Relaxed structures: R32 Ni3Se2(10-11) on Cmce P(010)

5 cells of Ni3Se2(10-11) on 6 of P(010), with [11-2-3] along [001]; the film is strained by +4.8% and −3.9% in the plane and −0.1% along its normal. The learned potential PET-MAD placed the film on the substrate, for up to three pairs of terminations. DFT then relaxed up to 6 Å on each side of the interface, with the rest of the substrate held and the rest of the film rigid, and the same atoms of each slab alone.

The interface (45 Ni, 120 P and 30 Se atoms), relaxed in r2SCAN+rVV10:
195
Lattice="0 8.9673 0 -9.8614 0 0 0 0 50.4" pbc="T T F"
P -6.582 0.436 6.914
P -3.295 0.436 6.914
P -0.008 0.436 6.914
P -8.226 1.893 6.92
P -4.939 1.893 6.92
P -1.651 1.893 6.92
P -6.582 4.92 6.914
P -3.295 4.92 6.914
P -0.008 4.92 6.914
P -8.226 6.376 6.92
P -4.939 6.376 6.92
P -1.651 6.376 6.92
P -8.225 2.674 9.011
P -4.938 2.674 9.011
P -1.651 2.674 9.011
P -6.583 4.137 9.006
P -3.296 4.137 9.006
P -0.009 4.137 9.006
P -8.225 7.158 9.011
P -4.938 7.158 9.011
P -1.651 7.158 9.011
P -6.583 8.621 9.006
P -3.296 8.621 9.006
P -0.009 8.621 9.006
P -8.218 0.387 12.226
P -4.931 0.387 12.226
P -1.644 0.387 12.226
P -6.574 1.855 12.226
P -3.287 1.855 12.226
P 0 1.855 12.226
P -8.218 4.871 12.226
P -4.931 4.871 12.226
P -1.644 4.871 12.226
P -6.574 6.339 12.226
P -3.287 6.339 12.226
P 0 6.339 12.226
P -6.574 2.629 14.337
P -3.287 2.629 14.337
P 0 2.629 14.337
P -8.218 4.097 14.337
P -4.931 4.097 14.337
P -1.644 4.097 14.337
P -6.574 7.112 14.337
P -3.287 7.112 14.337
P 0 7.112 14.337
P -8.218 8.58 14.337
P -4.931 8.58 14.337
P -1.644 8.58 14.337
P -6.574 0.387 17.555
P -3.287 0.387 17.555
P 0 0.387 17.555
P -8.218 1.855 17.555
P -4.931 1.855 17.555
P -1.644 1.855 17.555
P -6.574 4.871 17.555
P -3.287 4.871 17.555
P 0 4.871 17.555
P -8.218 6.339 17.555
P -4.931 6.339 17.555
P -1.644 6.339 17.555
P -8.218 2.629 19.666
P -4.931 2.629 19.666
P -1.644 2.629 19.666
P -6.574 4.097 19.666
P -3.287 4.097 19.666
P 0 4.097 19.666
P -8.218 7.112 19.666
P -4.931 7.112 19.666
P -1.644 7.112 19.666
P -6.574 8.58 19.666
P -3.287 8.58 19.666
P 0 8.58 19.666
P -8.218 0.387 22.885
P -4.931 0.387 22.885
P -1.644 0.387 22.885
P -6.574 1.855 22.885
P -3.287 1.855 22.885
P 0 1.855 22.885
P -8.218 4.871 22.885
P -4.931 4.871 22.885
P -1.644 4.871 22.885
P -6.574 6.339 22.885
P -3.287 6.339 22.885
P 0 6.339 22.885
P -6.574 2.629 24.996
P -3.287 2.629 24.996
P 0 2.629 24.996
P -8.218 4.097 24.996
P -4.931 4.097 24.996
P -1.644 4.097 24.996
P -6.574 7.112 24.996
P -3.287 7.112 24.996
P 0 7.112 24.996
P -8.218 8.58 24.996
P -4.931 8.58 24.996
P -1.644 8.58 24.996
P -6.492 0.321 28.02
P -1.606 1.655 28.035
P -9.821 4.923 28.013
P -9.785 0.227 28.097
P -8.177 1.76 28.12
P -3.264 0.202 28.248
P -4.83 1.799 28.153
P -8.083 6.307 28.171
P -6.516 4.756 28.45
P -4.846 6.165 28.513
P -1.654 6.282 28.473
P -3.202 4.74 28.627
P -9.791 4.065 30.041
P -1.382 2.443 30.112
P -6.586 8.676 30.154
P -4.918 2.31 30.346
P -8.299 2.466 30.291
P -8.131 7.093 30.276
P -9.751 8.582 30.285
P -3.216 8.58 30.451
P -6.558 3.894 30.596
P -1.475 7.101 30.62
P -4.983 7.216 30.558
P -3.16 3.614 30.746
Ni -9.85 1.403 31.439
Ni -5.43 6.779 32.629
Ni -6.815 4.54 32.707
Ni -0.972 6.519 32.812
Se -9.284 4.71 32.929
Se -1.702 1.159 32.977
Ni -3.012 3.046 32.99
Se -7.16 8.328 33.065
Se -5.349 2.785 33.213
Se -3.255 6.393 33.19
Ni -0.472 2.872 33.892
Ni -8.297 6.505 33.922
Ni -4.458 4.702 34.12
Ni -2.403 8.281 34.126
Ni -6.331 1.067 34.325
Ni -0.36 5.161 35.028
Se -0.36 7.477 35.02
Se -8.396 2.05 35.067
Se -2.357 3.904 35.14
Se -6.399 5.684 35.084
Ni -4.399 6.947 35.118
Ni -8.259 8.71 35.124
Se -4.313 0.277 35.196
Ni -2.369 1.601 35.16
Ni -6.433 3.381 35.16
Se -9.244 4.691 37.143
Ni -8.774 1.139 37.197
Se -1.333 1.087 37.178
Se -5.309 2.906 37.164
Ni -2.859 2.935 37.217
Ni -6.836 4.731 37.222
Se -3.31 6.47 37.166
Ni -0.871 6.522 37.167
Se -7.26 8.261 37.179
Ni -4.821 8.3 37.234
Ni -6.339 1.115 38.254
Ni -0.422 2.908 38.254
Ni -4.367 4.702 38.254
Ni -8.312 6.495 38.254
Ni -2.395 8.289 38.254
Se -4.345 0.337 39.284
Ni -2.359 1.588 39.291
Se -8.289 2.131 39.284
Ni -6.303 3.382 39.291
Se -2.372 3.924 39.284
Ni -0.387 5.175 39.291
Se -6.317 5.718 39.284
Ni -4.331 6.969 39.291
Se -0.4 7.511 39.284
Ni -8.276 8.762 39.291
Se -1.362 1.063 41.331
Se -5.306 2.857 41.331
Se -9.251 4.65 41.331
Se -3.334 6.444 41.331
Se -7.279 8.237 41.331
Ni -8.764 1.204 41.352
Ni -2.847 2.998 41.352
Ni -6.791 4.791 41.352
Ni -0.874 6.585 41.352
Ni -4.819 8.378 41.352
Ni -6.379 1.073 42.458
Ni -0.462 2.867 42.458
Ni -4.407 4.66 42.458
Ni -8.351 6.454 42.458
Ni -2.434 8.247 42.458
Ni -2.539 1.551 43.292
Ni -6.483 3.345 43.292
Ni -0.567 5.138 43.292
Ni -4.511 6.932 43.292
Ni -8.456 8.725 43.292
Se -4.393 0.23 43.567
Se -8.337 2.023 43.567
Se -2.42 3.817 43.567
Se -6.365 5.61 43.567
Se -0.448 7.404 43.567

The strained slab of R32 Ni3Se2(10-11) alone (45 Ni and 30 Se atoms), relaxed in r2SCAN+rVV10:
75
Lattice="0 8.9673 0 -9.8614 0 0 0 0 24" pbc="T T F"
Se -1.436 1.231 6.684
Se -5.381 3.025 6.684
Se -9.325 4.818 6.684
Se -3.408 6.612 6.684
Se -7.353 8.405 6.684
Ni -8.947 1.139 6.959
Ni -3.03 2.932 6.959
Ni -6.974 4.726 6.959
Ni -1.057 6.519 6.959
Ni -5.002 8.313 6.959
Ni -6.381 1.221 7.818
Ni -0.464 3.014 7.818
Ni -4.409 4.808 7.818
Ni -8.354 6.601 7.818
Ni -2.437 8.395 7.818
Se -4.359 0.411 8.905
Ni -2.341 1.64 8.908
Se -8.304 2.204 8.905
Ni -6.286 3.434 8.908
Se -2.387 3.998 8.905
Ni -0.369 5.227 8.908
Se -6.332 5.791 8.905
Ni -4.314 7.021 8.908
Se -0.415 7.585 8.905
Ni -8.258 8.814 8.908
Se -1.321 1.167 10.94
Se -5.266 2.96 10.94
Se -9.211 4.754 10.94
Se -3.294 6.547 10.94
Se -7.238 8.341 10.94
Ni -8.755 1.21 10.983
Ni -2.838 3.004 10.983
Ni -6.782 4.797 10.983
Ni -0.866 6.591 10.983
Ni -4.81 8.384 10.983
Ni -6.323 1.19 12.031
Ni -0.406 2.984 12.031
Ni -4.351 4.777 12.031
Ni -8.295 6.571 12.031
Ni -2.378 8.364 12.031
Se -4.328 0.413 13.061
Ni -2.342 1.664 13.069
Se -8.273 2.207 13.061
Ni -6.287 3.457 13.069
Se -2.356 4 13.061
Ni -0.37 5.251 13.069
Se -6.301 5.793 13.061
Ni -4.315 7.044 13.069
Se -0.384 7.587 13.061
Ni -8.259 8.838 13.069
Se -1.345 1.139 15.109
Ni -8.747 1.28 15.13
Se -5.29 2.932 15.109
Ni -2.83 3.073 15.13
Se -9.234 4.726 15.109
Ni -6.775 4.867 15.13
Se -3.317 6.519 15.109
Ni -0.858 6.66 15.13
Se -7.262 8.313 15.109
Ni -4.803 8.454 15.13
Ni -6.363 1.149 16.235
Ni -0.446 2.942 16.235
Ni -4.39 4.736 16.235
Ni -8.335 6.529 16.235
Ni -2.418 8.323 16.235
Ni -2.522 1.627 17.07
Ni -6.467 3.42 17.07
Ni -0.55 5.214 17.07
Ni -4.495 7.007 17.07
Ni -8.439 8.801 17.07
Se -4.376 0.305 17.344
Se -8.321 2.099 17.344
Se -2.404 3.892 17.344
Se -6.348 5.686 17.344
Se -0.431 7.479 17.344
